Relaxed crystal structures

PdB (P213), relaxed in r2SCAN:
{"group": "P2_13", "cell": {"a": 4.514}, "sites": [["Pd", "4a", 0.0878, 0.0878, 0.0878], ["B", "4a", 0.8221, 0.8221, 0.8221]]}

PdB (Fm-3m), relaxed in r2SCAN:
{"group": "Fm-3m", "cell": {"a": 4.475}, "sites": [["Pd", "4a", 0, 0, 0], ["B", "4b", 0.5, 0.5, 0.5]]}

BeB (P213), relaxed in r2SCAN:
{"group": "P2_13", "cell": {"a": 3.832}, "sites": [["B", "4a", 0.1016, 0.1016, 0.1016], ["Be", "4a", 0.3931, 0.3931, 0.3931]]}
